Relaxed point defects in KTaN2 (R-3m)

Each is one defect in a periodic cell, named by the atoms that it adds and removes. Nearby atoms may have rearranged, and its site needn't be the most stable one. Unless it was free, the lattice is the bulk crystal's, which may come from another functional.

One N vacancy (K16N31Ta16, charge +3), loosely relaxed in r2SCAN:
63
Lattice="6.308 -3.6419 -6.3497 0 7.2838 -6.3497 6.308 3.6419 6.3497" pbc="T T T"
K 6.305 3.642 -12.687
N 6.308 1.893 -10.507
N 4.779 4.518 -10.524
N 7.832 4.517 -10.521
Ta 3.172 5.45 -9.534
K 6.31 1.813 -6.332
K 4.726 4.558 -6.329
K 7.898 4.559 -6.334
N 6.313 0.011 -4.338
N 4.722 2.724 -4.257
N 7.895 2.727 -4.254
N 3.163 5.456 -4.335
N 6.312 5.479 -4.254
N 9.453 5.453 -4.34
N 3.155 -0.011 -4.224
N 9.47 -0.011 -4.223
N 1.562 2.73 -4.221
N 11.051 2.727 -4.221
N 4.727 8.202 -4.227
N 7.892 8.202 -4.225
Ta 6.313 -1.594 -3.339
Ta 1.771 6.267 -3.333
Ta 10.839 6.257 -3.333
Ta 0.02 3.647 -3.175
Ta 6.319 3.632 -3.17
Ta 4.669 0.952 -3.144
Ta 7.934 0.956 -3.135
Ta 3.178 3.576 -3.13
Ta 9.467 3.582 -3.131
Ta 4.789 6.393 -3.139
Ta 7.822 6.39 -3.146
N 4.782 -0.902 -2.124
N 7.831 -0.901 -2.126
N 3.169 1.83 -2.088
N 6.311 1.823 -2.131
N 9.452 1.83 -2.091
N 1.613 4.589 -2.116
N 4.729 4.556 -2.131
N 7.883 4.555 -2.13
N 11 4.592 -2.115
N 3.135 7.238 -2.113
N 9.488 7.244 -2.111
N 6.31 7.266 -2.096
K 3.165 0.023 -0.028
K 6.307 0.021 0
K 9.45 0.021 -0.032
K 1.611 2.725 -0.022
K 4.751 2.742 0.015
K 7.875 2.74 0.017
K 11.013 2.726 -0.026
K 6.308 5.449 0.014
K 3.171 5.455 0.007
K 9.442 5.458 0.005
K 4.753 8.17 -0.026
K 7.867 8.173 -0.027
N 6.312 3.642 2.108
Ta 3.165 1.818 3.163
Ta 6.319 1.854 3.176
Ta 4.758 4.54 3.171
Ta 7.854 4.529 3.181
N 4.73 2.73 4.253
N 7.882 2.734 4.256
N 6.313 5.47 4.257

One N vacancy (K16N31Ta16, charge +1), loosely relaxed in r2SCAN:
63
Lattice="6.308 -3.6419 -6.3497 0 7.2838 -6.3497 6.308 3.6419 6.3497" pbc="T T T"
N 4.77 4.544 -10.569
N 7.845 4.541 -10.572
N 6.311 1.894 -10.55
Ta 3.164 5.454 -9.409
Ta 9.465 5.451 -9.413
K 3.151 1.844 -6.363
K 9.462 1.842 -6.362
K 6.308 1.824 -6.334
K 4.751 4.555 -6.345
K 7.87 4.556 -6.348
N 3.152 0.026 -4.258
N 6.312 -0.011 -4.255
N 9.476 0.022 -4.258
N 4.721 2.741 -4.258
N 7.895 2.745 -4.259
N 3.161 5.514 -4.289
N 6.31 5.473 -4.263
N 9.457 5.516 -4.291
N 1.561 2.718 -4.246
N 11.047 2.721 -4.243
N 4.75 8.189 -4.249
N 7.868 8.189 -4.25
Ta 6.312 -1.82 -3.354
Ta 1.678 6.273 -3.266
Ta 10.937 6.267 -3.266
Ta 4.703 0.872 -3.167
Ta 6.329 3.622 -3.164
Ta 4.767 6.409 -3.217
Ta 7.849 6.403 -3.217
Ta 6.321 9.087 -3.173
Ta 7.884 0.87 -3.149
Ta 0.018 3.594 -3.133
Ta 3.231 3.577 -3.112
Ta 9.42 3.566 -3.117
N 4.706 -0.887 -2.1
N 7.911 -0.889 -2.102
N 3.171 1.844 -2.095
N 6.318 1.827 -2.119
N 9.457 1.84 -2.094
N 4.729 4.548 -2.113
N 7.886 4.548 -2.114
N 1.592 4.58 -2.117
N 11.018 4.578 -2.118
N 3.147 7.293 -2.097
N 6.311 7.296 -2.088
N 9.476 7.295 -2.098
K 3.142 0.048 -0.001
K 6.307 -0.016 -0.041
K 9.474 0.047 0.001
K 1.61 2.741 -0.01
K 4.748 2.72 0.018
K 7.881 2.725 0.02
K 11.018 2.739 -0.016
K 6.305 5.459 -0.029
K 4.743 8.171 0.004
K 7.876 8.17 0.003
N 6.31 3.652 2.097
Ta 4.72 4.541 3.094
Ta 7.871 4.549 3.104
N 4.723 2.73 4.246
N 7.89 2.729 4.249
N 6.32 5.492 4.258
K 6.306 3.635 6.308

One N vacancy (K16N31Ta16, charge +2, atomic moments summing to 0.5 μB), loosely relaxed in r2SCAN:
63
Lattice="6.308 -3.6419 -6.3497 0 7.2838 -6.3497 6.308 3.6419 6.3497" pbc="T T T"
N 6.311 1.889 -10.532
N 4.769 4.525 -10.549
N 7.843 4.524 -10.546
Ta 3.182 5.429 -9.465
Ta 9.462 5.431 -9.47
K 6.308 1.813 -6.35
K 4.741 4.551 -6.335
K 7.882 4.554 -6.342
N 6.315 -0.017 -4.302
N 4.724 2.723 -4.26
N 7.886 2.728 -4.261
N 3.153 5.479 -4.296
N 6.312 5.488 -4.258
N 9.466 5.477 -4.297
N 3.155 0.014 -4.238
N 9.477 0.012 -4.239
N 1.554 2.718 -4.243
N 11.047 2.718 -4.237
N 4.726 8.191 -4.236
N 7.886 8.194 -4.235
Ta 6.313 -1.668 -3.307
Ta 1.7 6.294 -3.303
Ta 10.911 6.288 -3.298
Ta 4.647 0.937 -3.183
Ta 7.929 0.942 -3.151
Ta 6.335 3.599 -3.157
Ta 4.781 6.402 -3.192
Ta 7.83 6.395 -3.193
Ta 0.028 3.616 -3.143
Ta 3.203 3.601 -3.109
Ta 9.467 3.591 -3.119
N 4.757 -0.898 -2.117
N 7.855 -0.894 -2.121
N 3.168 1.832 -2.09
N 6.322 1.829 -2.125
N 9.457 1.826 -2.09
N 4.724 4.548 -2.125
N 7.885 4.547 -2.128
N 1.607 4.565 -2.117
N 11.004 4.567 -2.116
N 3.145 7.278 -2.099
N 6.311 7.281 -2.101
N 9.481 7.279 -2.097
K 3.154 0.024 -0.017
K 6.305 0.015 -0.021
K 9.459 0.023 -0.014
K 1.614 2.725 -0.004
K 4.747 2.726 0.019
K 7.885 2.732 0.024
K 11.016 2.721 -0.012
K 3.157 5.474 -0.008
K 6.304 5.454 -0.018
K 9.45 5.475 -0.011
K 4.751 8.17 -0.007
K 7.87 8.171 -0.008
N 6.311 3.645 2.096
Ta 4.727 4.539 3.116
Ta 7.848 4.556 3.134
Ta 6.326 1.846 3.193
N 4.724 2.725 4.248
N 7.887 2.726 4.247
N 6.322 5.484 4.258
K 6.306 3.647 6.336

One Ta vacancy (K16N32Ta15, charge -5), relaxed in r2SCAN:
63
Lattice="6.308 -3.6419 -6.3497 0 7.2838 -6.3497 6.308 3.6419 6.3497" pbc="T T T"
N 6.306 1.812 -10.634
N 4.726 4.548 -10.637
N 7.895 4.544 -10.637
N 6.305 3.644 -8.451
K 0.001 7.282 -6.35
K 9.431 7.278 -6.351
K 4.72 -0.89 -6.35
K 6.311 1.872 -6.287
K 4.774 4.528 -6.283
K 7.837 4.527 -6.281
N 3.106 -0.025 -4.261
N 6.311 0 -4.295
N 9.516 -0.027 -4.264
N 4.557 2.63 -4.306
N 8.058 2.63 -4.307
N 1.537 2.696 -4.262
N 11.077 2.698 -4.26
N 3.156 5.458 -4.29
N 9.457 5.453 -4.29
N 6.31 5.676 -4.303
N 4.741 8.251 -4.261
N 7.877 8.255 -4.265
Ta 1.592 0.917 -3.198
Ta 11.005 0.917 -3.189
Ta 4.789 1.027 -3.181
Ta 7.809 1.021 -3.184
Ta 0.001 3.641 -3.176
Ta 3.28 3.644 -3.177
Ta 9.338 3.636 -3.185
Ta 4.811 6.255 -3.169
Ta 7.828 6.252 -3.163
Ta 1.609 6.365 -3.155
Ta 11.026 6.361 -3.152
Ta 6.303 -1.798 -3.14
N 4.74 -0.971 -2.092
N 7.874 -0.967 -2.095
N 6.307 1.605 -2.05
N 3.16 1.822 -2.063
N 9.462 1.818 -2.062
N 1.538 4.584 -2.091
N 11.082 4.586 -2.089
N 3.099 7.309 -2.089
N 6.306 7.277 -2.059
N 9.507 7.303 -2.095
N 8.061 4.649 -2.047
N 4.56 4.65 -2.047
K 4.778 2.757 -0.072
K 7.841 2.755 -0.076
K 6.306 5.41 -0.06
K 3.185 -0.002 -0.004
K 6.308 -0.001 -0.002
K 1.592 2.749 -0.001
K 3.155 5.461 -0.002
K 9.462 5.461 -0.001
K 4.717 8.174 -0.006
K 7.897 8.174 -0.005
N 6.312 3.634 2.097
Ta 6.309 1.799 3.131
Ta 3.153 1.817 3.169
Ta 9.459 1.819 3.166
N 4.724 2.735 4.282
N 7.891 2.733 4.283
N 6.31 5.466 4.281

One interstitial N atom (K16N33Ta16, charge +1, atomic moments summing to 1.5 μB), loosely relaxed in r2SCAN:
65
Lattice="6.308 -3.6419 -6.3497 0 7.2838 -6.3497 6.308 3.6419 6.3497" pbc="T T T"
N 6.332 1.867 -10.557
N 4.703 4.537 -10.609
N 7.826 4.498 -10.55
N 6.069 3.749 -8.314
N 7.096 3.218 -7.802
K 9.29 1.917 -6.413
K 4.706 4.569 -6.282
K 6.142 1.62 -6.237
K 8.003 4.799 -6.223
N 3.174 0.008 -4.28
N 6.327 -0.028 -4.278
N 9.484 0.012 -4.287
N 1.498 2.681 -4.304
N 4.694 2.715 -4.255
N 7.835 2.72 -4.268
N 10.982 2.711 -4.276
N 3.157 5.471 -4.28
N 6.326 5.479 -4.255
N 9.478 5.459 -4.268
N 4.703 8.189 -4.289
N 7.846 8.2 -4.281
Ta 6.332 -1.669 -3.261
Ta 10.943 0.879 -3.276
Ta 1.643 6.308 -3.327
Ta 10.877 6.368 -3.282
Ta 3.185 -1.808 -3.169
Ta 4.599 0.947 -3.199
Ta 6.389 3.635 -3.205
Ta 9.551 3.613 -3.176
Ta 4.727 6.432 -3.191
Ta 7.842 0.958 -3.146
Ta 0.073 3.625 -3.138
Ta 3.248 3.657 -3.106
Ta 7.795 6.373 -3.149
Ta 3.23 9.083 -3.131
N 4.698 -0.894 -2.132
N 7.844 -0.895 -2.135
N 3.164 1.824 -2.105
N 6.335 1.836 -2.119
N 9.46 1.82 -2.12
N 1.595 4.442 -2.147
N 10.994 4.54 -2.128
N 4.698 4.556 -2.112
N 7.847 4.573 -2.115
N 3.294 7.341 -2.116
N 6.323 7.295 -2.109
N 9.454 7.3 -2.123
K 3.132 0.015 -0.039
K 6.268 0.011 -0.029
K 9.454 0.063 -0.033
K 1.627 2.708 0.001
K 4.741 2.741 -0.013
K 11.008 2.684 -0.038
K 7.878 2.762 -0.015
K 6.219 5.449 -0.024
K 9.42 5.486 -0.024
K 4.788 8.183 -0.005
K 7.879 8.171 -0.022
N 6.308 3.639 2.078
Ta 6.398 1.848 3.138
Ta 7.789 4.605 3.111
N 4.695 2.744 4.234
N 7.859 2.714 4.228
N 6.347 5.486 4.242
K 6.291 3.647 6.308

One interstitial N atom (K16N33Ta16, charge +3), loosely relaxed in r2SCAN:
65
Lattice="6.308 -3.6419 -6.3497 0 7.2838 -6.3497 6.308 3.6419 6.3497" pbc="T T T"
N 4.778 4.521 -10.584
N 7.828 4.52 -10.579
N 6.305 1.845 -10.548
Ta 3.177 5.464 -9.48
Ta 9.446 5.473 -9.496
N 6.302 3.646 -8.291
N 6.307 4.677 -7.738
K 6.304 7.152 -6.425
K 6.305 1.818 -6.315
K 4.456 4.499 -6.166
K 8.163 4.503 -6.173
N 6.311 0.036 -4.385
N 3.156 -0.01 -4.252
N 9.474 -0.02 -4.256
N 3.149 5.464 -4.282
N 9.462 5.463 -4.283
N 4.748 8.157 -4.252
N 7.863 8.159 -4.255
N 1.563 2.71 -4.246
N 4.69 2.708 -4.249
N 7.905 2.717 -4.249
N 11.033 2.716 -4.243
N 6.308 5.45 -4.245
Ta 6.305 -1.63 -3.482
Ta 1.727 6.255 -3.311
Ta 10.877 6.257 -3.308
Ta 4.66 0.97 -3.223
Ta 7.905 0.988 -3.194
Ta 4.774 6.421 -3.184
Ta 7.825 6.4 -3.187
Ta 3.184 3.58 -3.097
Ta 9.487 3.562 -3.122
Ta 6.33 3.654 -3.104
N 4.729 -0.913 -2.172
N 7.879 -0.91 -2.184
N 3.165 1.816 -2.102
N 6.317 1.796 -2.148
N 9.455 1.81 -2.105
N 4.726 4.522 -2.117
N 7.877 4.531 -2.121
N 1.589 4.561 -2.124
N 11.01 4.563 -2.124
N 3.132 7.249 -2.132
N 6.306 7.264 -2.104
N 9.483 7.257 -2.131
K 1.615 2.721 -0.06
K 11.007 2.72 -0.065
K 3.16 0.024 -0.037
K 9.447 0.021 -0.033
K 4.768 2.674 0.012
K 7.865 2.684 0.015
K 3.18 5.422 -0.013
K 6.297 5.426 -0.003
K 9.421 5.427 -0.022
K 4.791 8.167 -0.033
K 7.822 8.164 -0.03
N 6.311 3.624 2.088
Ta 6.327 1.812 3.125
Ta 4.736 4.508 3.127
Ta 7.839 4.538 3.136
Ta 6.33 7.256 3.157
N 4.715 2.712 4.225
N 7.891 2.705 4.223
N 6.313 5.445 4.229
K 6.306 3.617 6.301

One interstitial N atom (K16N33Ta16, charge -1), loosely relaxed in r2SCAN:
65
Lattice="6.308 -3.6419 -6.3497 0 7.2838 -6.3497 6.308 3.6419 6.3497" pbc="T T T"
N 6.231 1.735 -10.711
N 4.645 4.548 -10.697
N 7.819 4.503 -10.555
Ta 7.896 2.807 -9.428
Ta 6.292 5.414 -9.432
N 5.983 3.427 -8.566
N 6.897 4.11 -7.878
K 4.737 -0.892 -6.356
K 3.174 1.827 -6.355
K 9.444 1.847 -6.356
K 6.305 1.857 -6.368
K 6.336 7.172 -6.373
K 7.837 -0.932 -6.345
K 4.707 4.521 -6.35
K 1.586 4.587 -6.348
K 3.15 7.284 -6.336
K 8.232 4.678 -6.117
N 3.118 -0.01 -4.273
N 9.439 -0.008 -4.312
N 4.739 2.696 -4.253
N 7.884 2.747 -4.253
N 11.049 2.686 -4.305
N 1.599 2.752 -4.27
N 6.283 5.421 -4.255
N 4.75 8.205 -4.305
N 7.86 8.173 -4.282
N 6.289 -0.02 -4.238
N 3.109 5.486 -4.227
N 9.401 5.473 -4.203
Ta 10.997 6.315 -3.386
Ta 1.642 0.841 -3.164
Ta 4.829 0.933 -3.181
Ta 7.928 0.879 -3.219
Ta 3.008 3.62 -3.153
Ta 6.23 3.671 -3.226
Ta 12.513 3.657 -3.243
Ta 4.684 6.322 -3.195
Ta 6.277 9.04 -3.237
Ta 9.5 -1.758 -3.142
Ta 9.358 3.603 -3.072
Ta 7.902 6.413 -3.117
N 4.722 -0.965 -2.105
N 7.982 -0.819 -2.13
N 3.115 1.831 -2.092
N 6.27 1.791 -2.089
N 9.437 1.834 -2.106
N 7.878 4.538 -2.067
N 11.022 4.497 -2.149
N 1.557 4.574 -2.085
N 4.738 4.566 -2.1
N 3.255 7.315 -2.113
N 6.298 7.311 -2.115
N 9.373 7.311 -2.099
K 9.463 0.062 -0.06
K 4.783 8.157 -0.075
K 4.717 2.731 -0.031
K 7.839 2.705 -0.006
K 6.326 5.46 -0.022
N 6.298 3.645 2.065
Ta 9.47 1.803 3.127
Ta 4.833 4.581 3.109
N 4.727 2.72 4.227
N 7.882 2.75 4.231
N 6.264 5.451 4.225
K 6.311 3.642 6.319

One interstitial N atom (K16N33Ta16, charge -3), loosely relaxed in r2SCAN:
65
Lattice="6.308 -3.6419 -6.3497 0 7.2838 -6.3497 6.308 3.6419 6.3497" pbc="T T T"
N 6.265 1.8 -10.595
N 7.604 4.388 -10.572
N 4.697 4.524 -10.601
Ta 4.746 2.713 -9.483
Ta 6.323 5.436 -9.504
N 6.247 3.618 -8.352
K 7.667 -0.786 -6.432
K 7.915 4.566 -6.375
K 11.004 4.57 -6.37
K 3.161 7.062 -6.44
K 9.466 7.254 -6.375
K 4.726 -0.915 -6.326
K 3.157 1.825 -6.32
K 6.315 1.825 -6.338
K 1.575 4.551 -6.323
K 4.728 4.553 -6.324
N 3.154 -0.014 -4.262
N 1.564 2.735 -4.262
N 4.755 2.732 -4.269
N 11.038 2.779 -4.253
N 7.92 8.165 -4.254
N 6.284 0.016 -4.236
N 9.465 0.335 -4.219
N 7.89 2.779 -4.246
N 3.151 5.436 -4.239
N 6.345 5.44 -4.247
N 9.457 5.465 -4.228
N 5.01 8.034 -4.23
Ta 4.745 0.905 -3.151
Ta 7.902 0.89 -3.162
Ta 6.29 3.627 -3.22
Ta 1.595 6.393 -3.181
Ta 4.733 6.395 -3.175
Ta 9.462 9.085 -3.194
Ta 9.446 3.631 -3.111
Ta 3.137 3.65 -3.112
Ta 7.908 6.354 -3.147
Ta 6.293 9.066 -3.146
N 7.872 -0.901 -2.163
N 3.154 7.266 -2.174
N 4.718 -0.908 -2.102
N 3.154 1.825 -2.13
N 6.298 1.839 -2.097
N 1.584 4.538 -2.1
N 4.734 4.541 -2.1
N 7.891 4.56 -2.054
N 11.041 4.555 -2.055
N 9.458 7.292 -2.059
N 9.46 1.89 -2
N 6.356 7.268 -2.008
K 4.936 2.846 -0.078
K 6.317 -0.004 -0.013
K 7.885 2.727 0.024
K 3.157 5.472 -0.01
K 6.307 5.468 0.006
N 3.14 1.83 1.045
N 6.335 3.665 2.108
Ta 3.151 1.826 2.82
Ta 6.289 7.259 3.133
Ta 4.728 4.522 3.18
Ta 7.881 4.533 3.191
N 4.747 2.74 4.186
N 7.898 2.734 4.251
N 6.314 5.482 4.25
K 6.307 3.642 6.336

One interstitial N atom (K16N33Ta16, charge +2, atomic moments summing to 0.8 μB), loosely relaxed in r2SCAN:
65
Lattice="6.308 -3.6419 -6.3497 0 7.2838 -6.3497 6.308 3.6419 6.3497" pbc="T T T"
N 6.31 1.84 -10.576
N 4.772 4.532 -10.57
N 7.833 4.527 -10.576
Ta 3.167 5.479 -9.452
Ta 9.467 5.493 -9.465
N 6.307 3.465 -8.198
N 6.306 4.627 -7.87
K 6.3 7.132 -6.432
K 6.304 1.742 -6.269
K 4.517 4.51 -6.189
K 8.102 4.516 -6.194
N 3.151 0.011 -4.277
N 6.312 0.022 -4.306
N 9.493 -0.002 -4.283
N 1.563 2.714 -4.261
N 11.022 2.714 -4.257
N 3.148 5.47 -4.294
N 9.465 5.469 -4.294
N 4.755 8.161 -4.261
N 7.849 8.161 -4.264
N 4.701 2.725 -4.25
N 7.898 2.73 -4.249
N 6.307 5.458 -4.248
Ta 6.314 -1.71 -3.432
Ta 1.717 6.259 -3.314
Ta 10.89 6.254 -3.306
Ta 4.646 0.921 -3.209
Ta 7.882 0.942 -3.155
Ta 0.032 3.626 -3.17
Ta 4.775 6.417 -3.19
Ta 7.82 6.387 -3.185
Ta 9.474 3.55 -3.14
Ta 3.216 3.573 -3.117
Ta 6.34 3.634 -3.123
N 7.946 -0.849 -2.158
N 4.655 -0.847 -2.147
N 3.151 1.833 -2.099
N 6.327 1.812 -2.133
N 9.471 1.825 -2.099
N 4.725 4.534 -2.117
N 7.877 4.543 -2.119
N 1.582 4.559 -2.133
N 11.014 4.557 -2.134
N 3.141 7.265 -2.142
N 6.307 7.264 -2.099
N 9.477 7.267 -2.142
K 3.148 0.039 -0.027
K 9.455 0.038 -0.02
K 1.614 2.723 -0.038
K 4.769 2.677 -0.002
K 7.872 2.697 0.012
K 11.015 2.717 -0.049
K 3.154 5.44 -0.029
K 6.295 5.43 -0.007
K 9.442 5.446 -0.034
K 4.78 8.166 -0.03
K 7.837 8.165 -0.031
N 6.309 3.628 2.085
Ta 6.333 1.805 3.097
Ta 4.709 4.525 3.101
Ta 7.828 4.563 3.129
N 4.713 2.723 4.226
N 7.882 2.716 4.22
N 6.321 5.463 4.232
K 6.301 3.621 6.29

One interstitial K atom (K17N32Ta16, charge +1), loosely relaxed in r2SCAN:
65
Lattice="6.308 -3.6419 -6.3497 0 7.2838 -6.3497 6.308 3.6419 6.3497" pbc="T T T"
N 6.359 1.803 -10.555
N 4.716 4.517 -10.587
N 7.879 4.516 -10.531
Ta 7.806 2.725 -9.452
Ta 3.265 5.439 -9.516
Ta 6.43 5.465 -9.412
N 6.35 3.642 -8.39
K 6.304 1.813 -6.305
K 1.634 4.537 -6.336
K 4.766 4.534 -6.346
K 7.843 4.651 -6.299
K 6.346 7.146 -6.302
K 12.567 7.153 -6.301
K 3.161 7.27 -6.306
K 9.462 7.268 -6.347
K 7.385 -1.248 -6.162
K 9.458 2.433 -6.172
N 4.719 2.692 -4.265
N 3.208 -0.038 -4.211
N 6.339 -0.016 -4.192
N 9.514 -0.024 -4.21
N 1.591 2.727 -4.214
N 7.869 2.712 -4.203
N 11.051 2.72 -4.194
N 3.208 5.434 -4.241
N 6.376 5.446 -4.206
N 9.513 5.431 -4.229
N 4.728 8.155 -4.21
N 7.881 8.18 -4.223
Ta 3.254 3.624 -3.366
Ta 7.827 0.92 -3.164
Ta 11.002 0.899 -3.15
Ta 7.824 6.374 -3.151
Ta 10.96 6.367 -3.164
Ta 3.271 9.079 -3.172
Ta 1.545 0.898 -3.083
Ta 4.674 0.875 -3.125
Ta 6.413 3.637 -3.094
Ta 9.573 3.622 -3.095
Ta 0.096 3.66 -3.103
Ta 4.683 6.354 -3.103
Ta 6.418 9.107 -3.085
N 4.733 -0.925 -2.053
N 7.88 -0.915 -2.051
N 3.199 1.778 -2.076
N 6.369 1.808 -2.07
N 9.515 1.816 -2.062
N 4.753 4.542 -2.102
N 7.88 4.539 -2.05
N 3.212 7.292 -2.074
N 9.515 7.276 -2.07
N 11.036 4.539 -2.046
N 1.539 4.573 -2.041
N 6.358 7.272 -2.044
K 3.188 3.625 -0.391
K 8.062 2.742 0.045
K 10.961 2.746 0.034
K 9.452 5.459 0.002
K 4.857 8.264 0.037
K 6.313 5.449 0.057
K 5.321 2.411 0.188
N 6.38 3.627 2.162
N 4.743 2.711 4.283
N 7.881 2.727 4.32
N 6.339 5.445 4.276

One interstitial Ta atom (K16N32Ta17, charge +5), loosely relaxed in r2SCAN:
65
Lattice="6.308 -3.6419 -6.3497 0 7.2838 -6.3497 6.308 3.6419 6.3497" pbc="T T T"
N 8.024 4.633 -10.848
N 6.31 1.789 -10.624
N 4.713 4.567 -10.621
Ta 7.852 2.659 -9.509
Ta 9.464 5.469 -9.18
N 6.353 3.667 -8.544
K 7.293 -0.568 -6.54
K 3.153 6.59 -6.536
K 4.816 4.413 -6.35
K 3.153 1.816 -6.264
K 6.227 1.957 -6.346
K 7.893 4.558 -6.33
K 11.032 4.559 -6.329
K 9.464 7.279 -6.324
N 9.464 -0.169 -4.494
N 4.595 8.274 -4.499
N 7.856 2.744 -4.271
N 11.066 2.744 -4.272
N 6.307 5.433 -4.275
N 7.903 8.207 -4.273
N 6.231 0.049 -4.204
N 3.155 5.364 -4.206
N 9.462 5.461 -4.247
N 3.154 0.071 -4.074
N 1.641 2.69 -4.076
N 4.667 2.69 -4.077
Ta 6.341 3.669 -3.262
Ta 6.227 -1.818 -3.171
Ta 7.831 0.971 -3.163
Ta 9.463 3.656 -3.178
Ta 4.762 6.301 -3.159
Ta 7.909 6.354 -3.169
Ta 11.011 6.353 -3.167
Ta 4.796 0.874 -3.1
Ta 3.155 3.72 -3.116
N 9.464 1.774 -2.201
N 6.262 7.31 -2.194
N 4.795 -0.993 -2.112
N 7.885 -0.908 -2.135
N 6.404 1.8 -2.107
N 7.894 4.56 -2.108
N 11.028 4.56 -2.108
N 1.544 4.651 -2.109
N 4.762 4.653 -2.109
N 3.154 7.287 -2.137
N 9.462 7.269 -2.112
N 3.157 1.81 -1.314
K 5.324 3.076 -0.19
K 6.31 -0.005 -0.007
K 8.044 2.727 0
K 10.88 2.73 0.001
K 3.153 5.463 -0.005
K 6.387 5.602 0.003
K 7.8 8.052 -0.001
K 6.306 10.922 -0.004
Ta 3.157 1.814 0.833
N 6.387 3.69 2.142
Ta 9.461 1.791 3.094
Ta 6.277 7.309 3.086
Ta 6.389 1.823 3.177
Ta 7.815 4.511 3.248
Ta 4.785 4.614 3.185
N 7.818 2.649 4.239
N 4.732 2.735 4.216
N 6.213 5.44 4.244

N in place of one K atom (K15N33Ta16, charge +2), loosely relaxed in r2SCAN:
64
Lattice="6.308 -3.6419 -6.3497 0 7.2838 -6.3497 6.308 3.6419 6.3497" pbc="T T T"
N 6.316 1.828 -10.597
N 7.872 4.549 -10.637
N 4.741 4.556 -10.602
Ta 9.272 5.356 -9.668
Ta 7.772 2.696 -9.48
N 6.331 3.651 -8.465
K 6.248 1.775 -6.378
K 9.364 1.77 -6.371
K 4.714 4.532 -6.371
K 7.886 4.548 -6.353
K 1.52 4.684 -6.377
K 6.22 7.236 -6.389
N 12.493 7.221 -6.434
K 3.148 1.854 -6.347
N 10.99 2.72 -4.365
N 7.858 8.166 -4.373
N 3.203 -0.002 -4.294
N 4.726 2.73 -4.265
N 7.838 2.702 -4.262
N 1.559 2.763 -4.306
N 3.194 5.469 -4.255
N 9.476 5.459 -4.279
N 9.538 -0.051 -4.191
N 6.335 -0.022 -4.248
N 6.316 5.437 -4.235
N 4.726 8.274 -4.18
Ta 10.997 1.115 -3.375
Ta 6.488 8.98 -3.368
Ta 6.371 3.6 -3.276
Ta 10.972 6.34 -3.253
Ta 3.221 -1.813 -3.159
Ta 6.238 -1.826 -3.188
Ta 4.645 0.934 -3.221
Ta 7.8 0.876 -3.169
Ta 0.146 3.638 -3.228
Ta 3.237 3.656 -3.194
Ta 4.645 6.365 -3.177
Ta 9.491 3.676 -3.082
Ta 7.846 6.308 -3.135
N 9.459 7.294 -2.154
N 4.708 -0.926 -2.112
N 7.908 -0.936 -2.107
N 3.158 1.818 -2.142
N 6.337 1.806 -2.112
N 9.542 1.838 -2.138
N 7.889 4.546 -2.114
N 1.552 4.555 -2.114
N 4.675 4.584 -2.108
N 10.991 4.56 -2.135
N 3.148 7.319 -2.112
N 6.379 7.336 -2.136
K 6.324 5.444 -0.064
K 3.008 -0.015 -0.03
K 9.385 0.029 0.03
K 1.503 2.616 -0.045
K 11.123 2.608 -0.033
K 4.721 2.714 -0.035
K 7.907 2.758 -0.045
K 4.716 8.092 0.035
N 6.261 3.608 2.134
Ta 7.814 4.511 3.171
N 7.911 2.716 4.139
N 6.316 5.5 4.135
N 5.523 3.151 5.478

N in place of one K atom (K15N33Ta16, charge -2), loosely relaxed in r2SCAN:
64
Lattice="6.308 -3.6419 -6.3497 0 7.2838 -6.3497 6.308 3.6419 6.3497" pbc="T T T"
N 6.285 1.856 -10.566
N 7.859 4.53 -10.582
N 4.746 4.544 -10.539
Ta 4.79 2.691 -9.553
Ta 7.921 2.782 -9.492
Ta 6.274 5.444 -9.477
N 6.321 3.655 -8.398
K 3.171 1.842 -6.358
K 4.714 4.574 -6.352
K 4.874 -1.115 -6.335
K 6.319 1.808 -6.335
K 7.905 4.572 -6.318
K 11.067 4.616 -6.315
K 1.447 4.819 -6.341
K 9.567 7.261 -6.292
N 3.209 0.04 -4.304
N 6.322 0.008 -4.259
N 9.403 -0.016 -4.299
N 1.616 2.796 -4.309
N 4.755 2.753 -4.258
N 3.17 5.48 -4.257
N 4.701 8.15 -4.298
N 7.912 2.742 -4.218
N 11.029 2.715 -4.211
N 6.324 5.498 -4.232
N 9.469 5.455 -4.2
N 7.888 8.221 -4.216
Ta 4.756 0.873 -3.211
Ta 7.918 0.865 -3.204
Ta 9.558 3.594 -3.182
Ta 0.105 3.66 -3.16
Ta 3.225 3.674 -3.225
Ta 4.763 6.412 -3.241
Ta 9.435 9.047 -3.18
Ta 1.665 0.936 -3.137
Ta 6.348 3.613 -3.095
Ta 7.891 6.351 -3.095
Ta 11.123 0.879 -3.011
Ta 6.323 9.171 -3.043
N 4.772 -0.865 -2.077
N 7.853 -0.891 -2.093
N 3.17 1.837 -2.118
N 6.318 1.845 -2.087
N 9.505 1.781 -2.059
N 1.592 4.558 -2.091
N 4.741 4.552 -2.099
N 11.046 4.552 -2.066
N 3.131 7.254 -2.09
N 6.293 7.334 -2.064
N 9.426 7.318 -2.061
N 7.86 4.583 -2.049
K 3.055 0.021 -0.012
K 6.344 0.038 0.02
K 1.52 2.603 0.001
K 4.731 2.731 0.016
K 7.921 2.739 0.028
K 3.171 5.449 -0.001
K 6.3 5.488 0.049
N 6.257 3.608 2.156
Ta 3.122 1.815 3.089
N 8.049 2.808 4.207
N 6.43 5.574 4.183
N 4.47 2.589 4.255
N 5.538 3.154 4.905
